Relaxed structures from a DFT study of these cases:
- an O vacancy with added S near the interface of amorphous HfO2 on amorphous InGaZn4O7
- an O vacancy near the interface of amorphous HfO2 on amorphous InGaZn4O7

They can include metastable forms and reference structures, such as a clean host or a free molecule. Learned potentials proposed many of the starting structures, and made any amorphous part.

A periodic cell (Ga11Hf40In11O156SZn44, charge +4), relaxed in r2SCAN:
263
Lattice="11 0 0 0 11 0 0 0 26.5684" pbc="T T T"
O 4.356 8.536 0.13
O 10.954 7.097 0.531
O 2.924 6.424 0.637
O 9.7 9.45 0.821
In 1.373 2.516 0.873
O 6.736 8.891 0.952
Zn 7.341 7.043 1.117
O 1.893 9.965 1.121
Zn 0.036 10.791 1.17
O 6.154 5.506 1.274
Zn 5.882 1.758 1.43
O 1.225 4.468 1.498
Zn 2.878 8.313 1.475
O 5.194 10.924 1.53
In 7.954 10.448 1.592
Zn 4.411 5.964 1.97
Zn 3.337 0.069 2.112
O 10.803 1.538 2.079
O 7.782 1.412 2.221
Zn 10.146 7.862 2.174
O 2.569 1.818 2.461
O 5.321 3.233 2.496
Zn 5.533 9.088 2.59
O 8.844 4.108 2.688
Zn 6.865 4.338 2.697
Ga 9.231 2.345 2.809
O 8.404 7.245 2.784
O 4.197 7.77 2.873
Zn 1.449 5.186 3.237
O 3.432 5.398 3.599
O 0.084 6.527 3.65
O 7.022 9.958 3.6
Zn 0.944 1.851 3.745
In 3.702 3.19 3.725
O 10.24 9.204 3.883
O 3.942 10.586 3.973
In 9.007 5.703 4.128
Zn 5.738 0.228 4.412
O 1.694 3.518 4.444
O 9.902 1.897 4.541
O 2.154 8.396 4.519
Zn 8.202 8.712 4.476
O 7.032 4.916 4.597
Ga 3.552 7.03 4.625
Zn 10.122 10.961 4.727
Ga 0.378 7.983 4.765
O 5.024 2.088 5.028
O 1.239 0.329 5.109
Ga 2.703 10.057 5.166
Zn 6.349 3.404 5.505
O 8.247 7.22 5.687
O 4.998 7.431 5.713
Zn 1.028 4.704 5.904
O 10.029 4.997 5.881
Zn 9.543 3.099 6.127
Zn 6.487 6.2 6.051
O 8.871 10.426 6.108
O 2.359 6.133 6.166
O 5.962 10.868 6.413
O 0.096 8.003 6.587
Ga 1.185 1.403 6.651
O 7.742 2.473 6.744
Zn 4.686 1.384 6.797
Zn 5.28 8.995 6.826
Ga 7.658 0.55 6.913
O 5.38 4.574 6.9
O 3.206 9.528 6.9
O 0.44 3.038 6.957
In 9.461 6.62 7.328
O 2.861 1.196 7.402
Zn 3.718 5.39 7.378
Zn 10.178 9.633 7.364
Zn 1.973 7.753 7.535
O 0.159 0.318 7.752
O 7.656 5.601 8.056
O 5.232 2.124 8.549
In 6.617 3.745 8.455
O 6.211 8.419 8.494
Ga 2.627 10.545 8.481
O 7.698 0.355 8.728
Zn 0.613 3.993 8.728
O 3.482 6.95 8.678
O 10.7 5.707 8.783
O 9.39 8.476 8.766
O 2.582 4.228 8.883
O 1.509 9.126 8.981
Zn 3.314 2.454 9.196
Ga 0.224 1.059 9.453
Zn 5.791 0.585 9.567
In 6.736 6.593 9.637
Zn 4.476 8.414 9.589
O 4.189 10.358 9.604
O 2.031 0.903 9.832
O 10.604 2.719 9.819
In 7.74 9.481 9.796
O 5.374 5.019 10.105
In 3.332 5.637 10.327
In 10.909 9.066 10.327
O 10.078 0.068 10.444
Zn 8.318 1.486 10.472
O 7.397 3.236 10.503
Ga 10.191 6.036 10.487
O 8.397 6.246 10.992
O 6.965 0.148 11.088
O 4.006 2.256 11.105
O 6.394 8.167 11.05
O 0.489 7.21 11.212
Zn 5.582 3.418 11.368
O 3.792 7.505 11.431
In 3.346 0.17 11.487
O 9.067 9.003 11.49
Zn 10.621 2.742 11.78
Zn 8.378 4.418 11.796
O 10.42 4.685 11.783
O 1.603 10.022 12.018
O 2.441 4.879 12.103
Zn 2.144 8.2 12.116
Zn 9.401 10.766 12.319
Zn 2.659 2.856 12.389
Zn 7.931 7.789 12.409
O 9.066 1.712 12.548
Ga 5.164 8.189 12.524
O 4.794 10.016 12.579
Zn 0.791 5.829 12.69
Zn 6.495 0.01 12.949
O 0.975 2.018 12.922
O 5.025 3.962 13.223
O 3.484 1.01 13.545
O 6.398 7.006 13.461
O 8.055 4.359 13.724
Zn 1.096 10.958 13.671
Zn 3.398 5.05 13.793
O 1.779 7.358 13.84
O 6.566 1.778 13.865
O 7.402 9.486 13.884
O 10.231 9.973 13.887
Zn 6.291 5.12 13.978
Ga 8.38 2.392 14.199
O 10.423 6.182 14.251
Zn 0.23 8.404 14.429
O 2.824 3.282 14.513
O 4.534 8.364 14.5
Zn 3.964 10.348 14.5
Hf 4.739 2.253 14.617
Hf 0.917 2.615 14.937
O 10.022 3.226 14.962
O 2.126 9.662 15.161
Hf 8.728 9.836 15.336
S 0.381 5.524 15.428
O 8.473 7.555 15.434
O 0.784 0.784 15.497
Hf 8.844 5.374 15.525
Hf 6.378 7.812 15.48
O 8.56 0.885 15.602
O 3.349 5.746 15.556
Hf 2.941 7.742 15.65
O 4.898 0.587 15.914
O 6.731 5.769 15.918
O 4.956 3.522 16.21
O 7.946 3.573 16.307
O 0.86 6.77 16.289
O 10.505 9.112 16.305
O 6.895 9.547 16.503
O 1.54 3.327 16.798
O 4.831 7.524 16.85
Hf 1.199 10.382 17.004
Hf 3.242 4.397 17.09
Hf 8.845 1.986 17.369
Hf 5.906 0.007 17.52
Hf 6.463 4.436 17.537
O 9.503 5.848 17.506
O 2.448 8.688 17.467
Hf 10.378 7.646 17.798
O 10.464 0.725 17.912
O 2.188 0.787 17.936
O 10.139 3.25 18.349
O 2.884 6.037 18.285
O 7.772 0.472 18.355
Hf 0.951 2.215 18.512
O 4.75 4.22 18.548
Hf 3.951 7.803 18.594
O 8.725 8.505 18.636
O 4.826 9.8 18.64
O 7.558 3.089 18.688
O 0.197 9.425 18.741
O 7.304 5.746 18.86
O 5.242 1.446 19.152
O 2.307 3.676 19.182
Hf 9.035 4.736 19.36
O 0.503 6.989 19.389
Hf 9.466 10.429 19.489
O 5.549 7.459 19.83
Hf 4.144 3.122 20.149
Hf 1.796 5.514 20.116
Hf 7.615 7.643 20.176
O 2.46 10.265 20.264
Hf 4.401 10.862 20.364
O 9.093 1.185 20.524
O 0.824 1.842 20.489
Hf 7.189 1.938 20.527
O 2.89 7.473 20.481
Hf 1.133 8.735 20.495
O 10.892 4.589 20.609
O 8.956 6.335 20.784
O 8.523 3.645 20.99
O 8.532 9.379 20.997
O 10.895 10.328 21.04
O 5.852 3.409 21.083
O 6.306 0.205 21.157
O 3.474 1.464 21.24
O 3.499 4.841 21.178
Hf 10.255 2.619 21.521
Hf 4.731 7.373 21.735
O 4.615 9.444 21.848
Hf 1.686 0.485 21.896
O 10.836 7.864 22.057
O 6.74 8.037 22.11
O 1.367 5.871 22.26
Hf 10.162 5.795 22.407
O 1.752 9.418 22.503
O 5.801 5.863 22.583
O 7.421 2.174 22.679
O 10.884 1.095 22.845
Hf 9.841 9.741 22.793
Hf 6.403 10.035 22.824
O 1.828 3.087 22.991
Hf 6.6 4.032 22.955
O 10.355 3.83 23.16
Hf 2.955 4.62 23.165
O 3.501 7.111 23.313
O 8.303 5.448 23.384
O 8.23 10.776 23.436
Hf 1.458 7.665 23.47
O 4.655 3.477 23.635
O 8.802 8.241 23.793
O 2.256 0.68 23.906
Hf 7.119 7.027 24.084
O 5.647 0.423 24.17
Hf 0.561 2.3 24.492
O 10.906 6.609 24.479
O 5.924 8.74 24.493
O 10.971 9.491 24.549
Hf 7.711 1.413 24.639
Hf 4.047 1.849 24.839
O 7.292 3.539 24.918
Zn 9.221 4.034 24.894
O 2.44 5.57 24.882
O 9.536 1.95 24.96
O 5.605 6.013 25.195
O 2.208 8.353 25.216
Hf 3.915 7.065 25.453
Hf 1.912 10.347 25.478
O 2.42 2.761 25.619
Hf 9.846 8.049 25.628
O 0.022 3.953 25.75
O 3.732 0.065 25.897
O 8.181 6.963 25.895
O 0.705 0.853 26.136
Hf 5.554 10.071 26.121
O 7.308 0.211 26.235
Zn 5.972 4.339 26.238
O 5.262 2.489 26.253
Hf 1.067 5.589 26.41

A periodic cell (Ga11Hf40In11O156SZn44), relaxed in r2SCAN:
263
Lattice="11 0 0 0 11 0 0 0 26.5684" pbc="T T T"
O 4.388 8.591 0.172
O 10.944 7.084 0.544
O 2.948 6.455 0.68
In 1.455 2.48 0.844
O 9.727 9.474 0.83
O 6.786 8.941 0.902
Zn 7.348 7.08 1.114
Zn 0.181 10.744 1.057
O 6.185 5.522 1.313
Zn 5.91 1.761 1.414
O 1.289 4.443 1.492
Zn 2.861 8.339 1.484
O 5.168 10.952 1.518
O 1.862 9.932 1.557
In 8.004 10.488 1.566
O 10.863 1.538 2.017
Zn 4.443 6.002 1.974
Zn 3.333 0.04 2.175
Zn 10.188 7.915 2.165
O 7.815 1.421 2.291
O 2.628 1.842 2.474
Zn 5.55 9.121 2.496
O 5.409 3.217 2.555
O 8.915 4.108 2.662
Zn 6.938 4.338 2.687
Ga 9.311 2.343 2.764
O 8.445 7.248 2.768
O 4.26 7.782 2.889
Zn 1.492 5.167 3.225
O 3.472 5.404 3.615
O 0.138 6.513 3.637
O 7.064 9.947 3.56
Zn 0.997 1.835 3.716
In 3.751 3.198 3.724
O 10.274 9.178 3.887
O 4.012 10.585 4.027
In 9.067 5.702 4.102
Zn 5.817 0.239 4.363
O 1.74 3.515 4.445
Zn 8.232 8.686 4.428
O 9.98 1.88 4.503
O 7.112 4.885 4.601
Ga 3.632 7.034 4.616
O 2.211 8.357 4.561
Ga 0.424 7.966 4.75
Zn 10.165 10.94 4.713
O 5.058 2.065 5.017
O 1.283 0.298 5.1
Ga 2.751 10.03 5.173
Zn 6.389 3.372 5.467
O 8.305 7.205 5.648
O 5.072 7.387 5.712
O 10.082 4.973 5.844
Zn 1.08 4.694 5.913
Zn 9.593 3.081 6.091
Zn 6.559 6.153 6.074
O 8.929 10.409 6.104
O 2.41 6.11 6.244
O 6.043 10.853 6.364
Ga 1.206 1.364 6.646
O 0.123 7.964 6.561
Zn 4.7 1.3 6.749
O 7.8 2.442 6.708
Zn 5.392 9 6.717
Ga 7.72 0.525 6.927
O 0.481 3.009 6.925
O 5.392 4.529 6.859
O 3.3 9.489 6.89
In 9.503 6.599 7.3
O 2.88 1.137 7.393
Zn 10.233 9.591 7.376
Zn 3.747 5.316 7.452
Zn 2.009 7.683 7.551
O 0.141 0.315 7.731
O 7.675 5.547 7.937
O 6.383 8.373 8.322
In 6.63 3.676 8.399
O 5.273 2.048 8.457
Ga 2.673 10.47 8.469
O 7.755 0.323 8.737
Zn 0.69 3.92 8.715
O 10.748 5.62 8.704
O 9.431 8.415 8.748
O 2.656 4.166 8.834
O 3.527 6.92 8.822
O 1.475 9.094 8.871
Zn 3.354 2.38 9.177
Zn 4.659 8.392 9.409
Ga 0.264 0.963 9.465
In 6.771 6.502 9.555
O 4.216 10.274 9.582
Zn 5.737 0.627 9.657
O 2.072 0.797 9.831
O 10.756 2.648 9.834
In 7.736 9.409 9.762
O 5.397 4.928 10
In 10.945 8.984 10.348
Zn 8.324 1.402 10.431
O 7.414 3.165 10.388
In 3.347 5.521 10.417
Ga 10.271 5.955 10.422
O 10.125 10.942 10.428
O 8.432 6.187 10.844
O 6.081 8.035 10.825
O 4.163 2.069 10.979
O 6.925 0.038 11.066
O 0.514 7.129 11.133
Zn 5.625 3.373 11.335
In 3.317 0.008 11.51
O 8.947 8.945 11.472
Zn 8.41 4.352 11.663
O 10.403 4.596 11.685
Zn 10.84 2.705 11.807
O 1.568 9.83 11.941
O 2.369 4.556 11.992
O 3.718 6.929 12.082
Zn 2.09 7.997 12.188
O 9.127 1.702 12.295
Zn 9.373 10.686 12.31
Zn 2.847 2.689 12.387
Zn 8.239 7.514 12.526
Ga 5.187 7.991 12.495
O 4.694 9.765 12.579
Zn 6.375 10.82 12.894
O 1.091 1.804 12.972
Zn 0.341 5.74 13.027
O 5.098 3.994 13.118
O 3.731 1.009 13.42
O 6.505 7.085 13.442
O 8.098 4.226 13.586
Zn 3.39 5.154 13.569
O 6.595 1.649 13.727
O 9.578 6.728 13.699
Zn 0.963 10.784 13.694
O 1.392 7.293 13.829
Ga 8.306 2.394 13.851
Zn 6.355 5.132 13.938
O 10.101 10.071 13.985
O 7.275 9.61 14.114
Zn 10.625 8.23 14.388
O 3.039 3.234 14.494
Zn 4.014 10.339 14.594
Hf 4.884 2.246 14.665
O 4.487 8.368 14.832
Hf 1.261 2.51 14.966
S 0.09 4.559 14.964
O 2.157 9.769 14.955
O 9.322 1.602 15.166
O 3.238 5.824 15.398
Hf 8.936 5.747 15.458
Hf 2.56 7.761 15.481
Hf 8.479 10.509 15.474
Hf 6.381 7.936 15.572
O 0.832 0.776 15.667
O 6.879 5.877 15.689
O 8.604 7.793 15.905
O 4.733 0.68 15.967
O 5.145 3.726 16.078
O 0.571 8.052 16.198
O 8.234 3.981 16.33
O 7.414 0.985 16.462
O 6.786 9.569 16.677
O 9.886 9.956 16.734
O 1.962 3.075 16.871
Hf 1.155 10.229 16.913
Hf 3.358 4.51 16.962
O 5.283 7.109 17.139
Hf 8.845 2.274 17.182
O 9.756 5.993 17.331
O 2.749 8.766 17.308
Hf 6.576 4.647 17.503
Hf 10.016 7.977 17.509
Hf 5.924 0.16 17.59
O 1.931 0.565 18.123
O 10.331 3.527 18.189
O 2.818 6.056 18.213
O 10.172 1.039 18.254
O 7.308 2.934 18.395
Hf 0.936 2.216 18.547
O 4.796 4.285 18.483
Hf 4.078 7.788 18.492
O 0.192 9.385 18.684
O 7.59 5.809 18.842
O 4.836 9.782 18.766
O 8.648 8.61 18.902
O 7.522 0.303 18.955
O 5.09 1.484 19.154
O 2.272 3.687 19.342
Hf 9.519 5.078 19.263
O 0.315 6.856 19.41
Hf 9.352 10.566 19.49
O 5.577 7.338 19.89
Hf 4.168 3.17 20.092
Hf 1.819 5.562 20.099
Hf 7.224 1.943 20.336
Hf 7.598 7.623 20.287
O 2.84 7.514 20.415
Hf 1.022 8.678 20.362
Hf 4.358 10.873 20.409
O 0.648 1.908 20.549
O 8.634 3.609 20.472
O 2.41 10.195 20.487
O 9.007 1.068 20.825
O 10.941 4.636 20.773
O 8.98 6.39 20.958
O 10.883 10.281 21.047
O 3.351 1.547 21.141
O 5.888 3.375 21.1
O 3.585 4.991 21.187
O 8.327 9.475 21.264
O 6.133 0.454 21.359
Hf 10.045 2.666 21.577
Hf 4.694 7.321 21.714
Hf 1.608 0.589 21.82
O 4.693 9.402 21.815
O 10.937 7.962 22.089
O 6.685 7.947 22.182
O 1.421 5.962 22.295
Hf 10.21 5.848 22.486
O 7.814 2.436 22.667
O 5.731 5.833 22.689
Hf 6.534 10.019 22.706
Hf 9.82 9.817 22.796
O 10.864 1.096 22.941
O 1.763 3.292 22.988
Hf 6.558 4.014 22.966
O 1.749 9.668 22.982
O 10.3 3.882 23.212
Hf 2.996 4.702 23.158
O 8.268 5.439 23.435
O 3.52 7.244 23.368
Hf 1.489 7.694 23.512
O 4.634 3.448 23.626
O 8.245 10.83 23.556
O 2.351 0.983 23.765
O 8.805 8.222 23.789
Hf 7.093 7.03 24.108
O 5.712 0.537 24.203
Hf 0.566 2.429 24.468
O 10.927 6.651 24.488
O 5.989 8.831 24.503
Hf 7.757 1.464 24.65
O 10.823 9.566 24.648
Hf 4.062 1.854 24.84
Zn 9.153 4.084 24.916
O 2.45 5.651 24.889
O 7.194 3.541 24.968
Hf 1.85 10.404 24.98
O 9.551 2.038 25.085
O 5.574 6.08 25.278
O 2.145 8.392 25.319
Hf 3.899 7.148 25.496
O 2.408 2.857 25.602
Hf 9.834 8.063 25.635
O 10.996 4.045 25.759
O 3.66 10.989 25.752
O 8.18 6.953 25.912
O 0.815 0.823 26.037
Hf 5.551 10.143 26.063
O 7.272 0.351 26.308
Zn 5.91 4.367 26.267
O 5.13 2.559 26.354
Hf 1.086 5.602 26.426

A periodic cell (Ga11Hf40In11O156SZn44, charge +2), relaxed in r2SCAN:
263
Lattice="11 0 0 0 11 0 0 0 26.5684" pbc="T T T"
O 4.384 8.562 0.203
O 10.956 7.082 0.539
O 2.966 6.427 0.653
O 9.729 9.462 0.824
In 1.455 2.472 0.856
O 6.762 8.934 0.957
Zn 7.348 7.08 1.124
Zn 0.183 10.737 1.05
O 6.187 5.52 1.289
Zn 5.901 1.773 1.457
O 1.272 4.438 1.488
Zn 2.861 8.313 1.507
O 1.868 9.916 1.518
O 5.164 10.961 1.523
In 8.005 10.478 1.572
O 10.855 1.531 2.006
Zn 4.447 5.982 1.982
Zn 3.32 0.028 2.179
O 7.817 1.43 2.228
Zn 10.191 7.905 2.176
O 2.628 1.833 2.474
O 5.389 3.239 2.56
Zn 5.543 9.118 2.575
Ga 9.3 2.349 2.748
O 8.9 4.115 2.668
Zn 6.926 4.35 2.692
O 8.44 7.255 2.777
O 4.251 7.763 2.903
Zn 1.481 5.167 3.223
O 3.46 5.391 3.604
O 0.125 6.516 3.645
O 7.059 9.974 3.586
Zn 0.98 1.832 3.707
In 3.737 3.195 3.739
O 10.258 9.18 3.903
O 4.013 10.565 4.018
In 9.052 5.707 4.112
Zn 5.796 0.23 4.426
O 1.719 3.505 4.437
Zn 8.222 8.696 4.438
O 9.954 1.885 4.491
O 7.09 4.908 4.604
Ga 3.597 7.022 4.627
O 2.193 8.373 4.55
Zn 10.148 10.95 4.705
Ga 0.414 7.968 4.765
O 5.053 2.073 5.036
O 1.278 0.315 5.09
Ga 2.736 10.04 5.164
Zn 6.384 3.389 5.482
O 8.282 7.221 5.67
O 5.03 7.4 5.741
Zn 1.052 4.691 5.889
O 10.054 4.981 5.864
Zn 9.569 3.079 6.086
Zn 6.531 6.179 6.066
O 8.909 10.439 6.107
O 2.378 6.112 6.165
O 6 10.856 6.427
Ga 1.211 1.382 6.631
O 0.119 7.982 6.585
O 7.776 2.461 6.724
Zn 4.705 1.359 6.793
Zn 5.302 8.986 6.828
Ga 7.691 0.546 6.925
O 0.455 3.01 6.921
O 5.39 4.536 6.876
O 3.235 9.52 6.901
In 9.479 6.608 7.311
O 2.879 1.187 7.404
Zn 3.743 5.372 7.367
Zn 10.192 9.605 7.357
Zn 2.001 7.728 7.531
O 0.196 0.278 7.725
O 7.646 5.604 8.005
In 6.62 3.735 8.446
O 5.254 2.103 8.531
O 6.237 8.424 8.487
Ga 2.635 10.522 8.475
O 7.736 0.353 8.738
Zn 0.627 3.966 8.689
O 10.717 5.68 8.744
O 3.515 6.93 8.66
O 9.407 8.459 8.768
O 2.591 4.209 8.852
O 1.526 9.096 8.967
Zn 3.318 2.433 9.182
Ga 0.22 1.007 9.429
Zn 5.77 0.572 9.571
In 6.741 6.593 9.61
Zn 4.496 8.399 9.607
O 4.184 10.338 9.601
O 10.596 2.677 9.732
O 2.024 0.868 9.827
In 7.761 9.473 9.809
O 5.385 5.008 10.067
In 3.333 5.617 10.313
In 10.942 9.03 10.337
O 10.11 0.005 10.443
Zn 8.291 1.453 10.467
O 7.391 3.231 10.482
Ga 10.223 6.036 10.451
O 8.421 6.259 10.92
O 6.377 8.151 11.034
O 6.927 0.114 11.07
O 4.011 2.233 11.058
O 0.52 7.171 11.179
Zn 5.562 3.413 11.352
O 3.781 7.479 11.395
In 3.308 0.132 11.49
O 9.075 8.983 11.516
Zn 10.65 2.737 11.672
Zn 8.391 4.459 11.72
O 10.44 4.665 11.711
O 1.552 9.978 12.03
O 2.481 4.822 12.072
Zn 2.148 8.159 12.15
O 9.074 1.654 12.392
Zn 2.677 2.799 12.395
Zn 7.904 7.814 12.423
Zn 9.513 10.703 12.379
Ga 5.138 8.124 12.531
O 4.745 9.948 12.555
Zn 0.825 5.744 12.708
O 0.931 2.059 12.881
Zn 6.45 10.938 12.921
O 5.041 3.933 13.216
O 6.433 6.938 13.409
O 3.547 0.994 13.462
O 8.136 4.304 13.656
O 6.587 1.728 13.836
Zn 3.376 4.98 13.812
O 1.728 7.293 13.797
Zn 1.083 10.64 13.815
Ga 8.31 2.439 13.924
O 7.256 9.449 13.912
Zn 6.344 5.057 13.956
O 10.164 9.829 14.017
O 10.241 6.17 14.15
Zn 10.982 8.078 14.439
O 4.457 8.229 14.435
O 2.798 3.175 14.485
Zn 4.02 10.32 14.504
Hf 4.718 2.209 14.627
Hf 0.84 2.522 14.865
O 9.726 2.198 15.133
S 0.252 5.072 15.11
O 2.269 9.676 15.162
Hf 6.223 7.783 15.446
O 0.929 0.708 15.49
O 3.226 5.71 15.541
O 8.446 7.685 15.511
Hf 8.545 9.823 15.483
Hf 8.816 5.647 15.605
Hf 2.767 7.707 15.7
O 6.684 5.79 15.843
O 4.886 0.579 15.889
O 7.825 0.598 16.229
O 4.913 3.546 16.165
O 0.745 7.702 16.243
O 8.134 3.852 16.301
O 6.733 9.349 16.608
O 1.493 3.287 16.733
O 10.136 9.628 16.682
O 4.745 7.424 16.818
Hf 1.217 10.33 16.997
Hf 8.914 2.105 17.088
Hf 3.178 4.418 17.088
O 9.615 6.006 17.439
Hf 6.078 0.061 17.484
Hf 6.469 4.36 17.483
O 2.619 8.854 17.552
Hf 10.435 7.819 17.757
O 2.035 0.776 18.025
O 10.308 0.89 18.071
O 10.148 3.419 18.217
O 7.272 2.643 18.259
O 2.807 6.09 18.251
Hf 0.864 2.275 18.543
O 4.726 4.268 18.52
Hf 4.031 7.874 18.576
O 4.91 9.823 18.698
O 7.405 5.552 18.781
O 8.745 8.507 18.77
O 0.289 9.473 18.807
O 7.603 0.166 18.864
O 5.154 1.46 19.148
O 2.275 3.713 19.185
Hf 9.287 4.944 19.291
O 0.46 7.005 19.408
Hf 9.433 10.471 19.484
O 5.63 7.418 19.837
Hf 4.181 3.153 20.119
Hf 1.819 5.558 20.109
Hf 7.202 1.837 20.27
Hf 7.654 7.726 20.273
O 2.457 10.271 20.432
Hf 4.395 10.904 20.353
O 0.631 1.947 20.54
O 8.521 3.53 20.483
O 2.91 7.516 20.47
Hf 1.133 8.748 20.495
O 9.025 1.039 20.722
O 10.888 4.673 20.685
O 8.939 6.369 20.883
O 3.371 1.557 21.132
O 5.905 3.298 21.092
O 8.532 9.391 21.124
O 10.947 10.331 21.112
O 3.553 4.912 21.163
O 6.17 0.4 21.332
Hf 9.992 2.623 21.605
Hf 4.756 7.355 21.709
Hf 1.619 0.629 21.822
O 4.652 9.427 21.811
O 10.945 7.939 22.098
O 6.719 8.051 22.186
O 1.419 5.932 22.261
Hf 10.202 5.859 22.458
O 5.82 5.838 22.591
O 7.872 2.407 22.675
Hf 9.823 9.793 22.807
Hf 6.365 10.082 22.847
O 10.859 1.131 22.933
Hf 6.591 3.995 22.941
O 1.781 9.617 22.912
O 1.788 3.268 22.992
O 10.315 3.896 23.174
Hf 3.01 4.691 23.158
O 3.557 7.179 23.325
O 8.293 5.441 23.417
Hf 1.516 7.646 23.519
O 8.203 10.8 23.479
O 4.66 3.456 23.621
O 2.359 0.96 23.755
O 8.828 8.209 23.779
Hf 7.113 7.035 24.085
O 5.684 0.532 24.192
Hf 0.58 2.431 24.479
O 10.932 6.643 24.478
O 5.909 8.791 24.539
O 10.847 9.562 24.637
Hf 7.794 1.444 24.656
Hf 4.059 1.876 24.869
O 7.223 3.52 24.941
Zn 9.173 4.088 24.898
O 2.437 5.675 24.857
Hf 1.867 10.392 24.967
O 9.573 2.019 25.083
O 5.593 6.041 25.214
O 2.199 8.389 25.282
Hf 3.937 7.139 25.488
O 2.42 2.869 25.611
Hf 9.845 8.059 25.644
O 0.004 4.044 25.734
O 3.661 10.998 25.758
O 8.171 6.982 25.904
O 0.836 0.819 26.022
Hf 5.528 10.123 26.144
O 7.3 0.272 26.258
O 5.175 2.542 26.349
Zn 5.947 4.36 26.254
Hf 1.099 5.599 26.428
